Relaxed point defects in Sr3TeSe2 (P-3m1)

Each is one defect in a periodic cell, named by the atoms that it adds and removes. Nearby atoms may have rearranged, and its site needn't be the most stable one. Unless it was free, the lattice is the bulk crystal's, which may come from another functional.

Na in place of one Sr atom (NaSe18Sr26Te9, charge +1), relaxed in r2SCAN+rVV10:
54
Lattice="-13.5291 0 0 -6.7645 -11.7165 0 -6.7645 3.9055 11.0747" pbc="T T T"
Te -13.639 -7.826 0.006
Te -9.072 -7.783 0.023
Te -2.264 -3.902 0.006
Te -11.318 -3.814 0.005
Te -6.458 -10.976 0.121
Te -18.53 -8.481 0.139
Sr -11.274 -9.114 2.001
Sr -13.529 -5.21 1.998
Sr -9.019 -5.211 1.999
Sr -6.742 -1.316 1.96
Sr -11.21 -1.237 2.047
Sr -15.809 -9.212 2.054
Sr -18.08 -5.227 2.064
Sr -15.781 -1.255 2.065
Na -20.538 -8.975 2.456
Se -15.812 -6.54 3.715
Se -18.012 -2.621 3.722
Se -13.519 -2.571 3.717
Se -8.994 -2.582 3.749
Se -11.278 -6.51 3.763
Se -20.296 -6.442 3.813
Se -15.844 1.267 3.816
Se -11.26 1.285 3.846
Se -6.77 1.262 3.753
Sr -18.054 -7.817 5.526
Sr -13.541 -7.836 5.485
Sr -8.988 -7.83 5.482
Sr -15.768 -3.916 5.509
Sr -11.261 -3.885 5.484
Sr -6.739 -3.883 5.513
Sr -13.534 0.009 5.53
Sr -9.034 0.004 5.542
Sr -4.516 -0.038 5.516
Se -13.498 -5.227 7.236
Se -20.295 -9.116 7.306
Se -18.023 -5.178 7.291
Se -8.962 -5.168 7.261
Se -15.801 -1.339 7.296
Se -6.779 -1.296 7.328
Se -4.518 2.53 7.26
Se -15.747 -9.082 7.35
Se -11.284 -1.354 7.352
Sr -11.105 -6.611 8.767
Sr -15.783 -6.415 9.026
Sr -13.608 -2.661 9.035
Sr -8.997 -2.599 9.008
Sr -6.757 1.276 9.012
Sr -20.242 -6.513 9.051
Sr -18.053 -2.6 9.107
Sr -15.758 1.251 9.053
Sr -11.272 1.298 9.051
Te -15.74 3.877 11.012
Te -17.945 -7.815 11.056
Te -13.48 -0.081 11.056

Na in place of one Sr atom (NaSe48Sr71Te24, charge -1), relaxed in r2SCAN+rVV10:
144
Lattice="6.7645 11.7165 -11.0747 6.7645 11.7165 11.0747 13.5291 -7.811 -11.0747" pbc="T T T"
Se 18.012 5.193 -18.36
Sr 20.295 3.942 -16.656
Sr 18.07 7.793 -16.658
Sr 22.519 7.793 -16.655
Sr 18.036 0.007 -16.609
Sr 15.796 3.913 -16.619
Se 15.78 -1.301 -14.845
Se 18.044 2.604 -14.84
Se 15.785 6.517 -14.839
Se 20.293 6.511 -14.829
Se 22.551 10.411 -14.841
Sr 15.788 1.301 -13.08
Sr 13.534 5.21 -13.079
Sr 18.038 5.207 -13.086
Sr 11.27 9.118 -13.074
Sr 15.788 9.112 -13.082
Sr 20.295 9.115 -13.085
Te 13.529 -7.788 -11.068
Te 15.762 -3.917 -11.067
Te 13.531 0.012 -11.081
Te 18.031 0.001 -11.067
Te 11.275 3.91 -11.077
Te 15.783 3.906 -11.075
Te 9.022 7.818 -11.068
Te 13.53 7.814 -11.074
Te 18.041 7.812 -11.075
Te 11.282 11.715 -11.078
Te 15.785 11.716 -11.072
Te 20.292 11.717 -11.075
Te 24.797 11.721 -11.066
Na 13.53 -5.202 -9.056
Sr 11.304 -1.349 -9.079
Sr 15.754 -1.348 -9.075
Sr 9.024 2.602 -9.073
Sr 13.528 2.599 -9.071
Sr 18.034 2.599 -9.073
Sr 6.764 6.521 -9.074
Sr 11.269 6.516 -9.072
Sr 15.784 6.509 -9.075
Sr 20.293 6.511 -9.072
Sr 13.521 10.421 -9.068
Sr 18.04 10.416 -9.073
Sr 22.55 10.422 -9.071
Sr 8.993 10.465 -9.072
Sr 11.218 14.32 -9.071
Sr 15.776 14.322 -9.07
Sr 20.297 14.323 -9.069
Sr 24.829 14.371 -9.075
Se 9.015 -2.6 -7.306
Se 13.529 -2.578 -7.289
Se 6.763 1.302 -7.307
Se 11.271 1.301 -7.312
Se 15.785 1.302 -7.312
Se 9.016 5.208 -7.304
Se 13.528 5.211 -7.307
Se 18.038 5.209 -7.308
Se 6.762 9.109 -7.302
Se 11.273 9.111 -7.308
Se 15.785 9.113 -7.308
Se 20.292 9.113 -7.307
Se 9.045 13.005 -7.285
Se 13.53 13.023 -7.307
Se 18.035 13.018 -7.305
Se 22.55 13.018 -7.311
Se 15.783 16.928 -7.303
Se 20.293 16.928 -7.313
Sr 6.773 -3.908 -5.541
Sr 9.027 -0.005 -5.541
Sr 13.53 -0.014 -5.546
Sr 18.032 0.001 -5.535
Sr 6.759 3.906 -5.533
Sr 11.274 3.901 -5.541
Sr 15.785 3.901 -5.535
Sr 9.015 7.821 -5.537
Sr 13.526 7.816 -5.533
Sr 18.038 7.811 -5.529
Sr 11.263 11.724 -5.541
Sr 15.778 11.717 -5.533
Sr 20.299 11.719 -5.535
Sr 13.519 15.623 -5.537
Sr 18.044 15.626 -5.541
Se 6.765 -1.301 -3.769
Se 11.27 -1.306 -3.766
Se 4.509 2.601 -3.769
Se 9.019 2.604 -3.769
Se 13.526 2.605 -3.767
Se 18.036 2.607 -3.769
Se 6.759 6.505 -3.765
Se 11.269 6.505 -3.767
Se 15.781 6.506 -3.773
Se 20.294 6.51 -3.781
Se 9.014 10.411 -3.76
Se 13.535 10.413 -3.76
Se 18.041 10.42 -3.773
Se 11.276 14.328 -3.76
Se 15.786 14.328 -3.768
Se 20.291 14.323 -3.767
Se 13.531 18.234 -3.765
Se 18.039 18.228 -3.767
Sr 2.235 1.314 -1.969
Sr 6.761 1.305 -2
Sr 11.275 1.297 -2.005
Sr 15.787 1.3 -2.004
Sr 4.484 5.195 -1.977
Sr 9.009 5.205 -1.997
Sr 13.531 5.209 -1.999
Sr 18.056 5.219 -1.97
Sr 6.757 9.112 -2.004
Sr 11.277 9.113 -2.001
Sr 15.809 9.1 -1.977
Sr 20.292 9.093 -1.971
Sr 9.02 13.02 -2.011
Sr 13.532 13.018 -2.001
Sr 18.039 13.016 -2
Sr 11.272 16.932 -2.003
Sr 15.78 16.935 -1.997
Sr 13.526 20.859 -1.977
Te 6.76 3.9 0.008
Te 11.27 3.901 -0.002
Te 15.774 3.899 -0.004
Te 9.018 7.81 0.001
Te 13.528 7.804 0.005
Te 18.059 7.8 0.004
Te 6.765 11.719 0
Te 11.274 11.72 0.003
Te 15.79 11.722 0.006
Te 9.019 15.624 0.003
Te 13.528 15.624 0.003
Sr 6.755 6.505 2
Sr 11.279 6.507 2.001
Sr 15.84 6.508 1.997
Sr 9.018 10.414 2.001
Sr 13.539 10.41 1.997
Sr 11.274 14.323 2.003
Se 4.513 5.213 3.773
Se 6.764 9.113 3.767
Se 11.275 9.115 3.767
Se 9.019 13.019 3.766
Se 11.274 16.925 3.768
Sr 9.017 7.817 5.541
Sr 6.763 11.717 5.543
Sr 11.272 11.719 5.543
Sr 9.019 15.624 5.543
Se 9.022 10.418 7.305
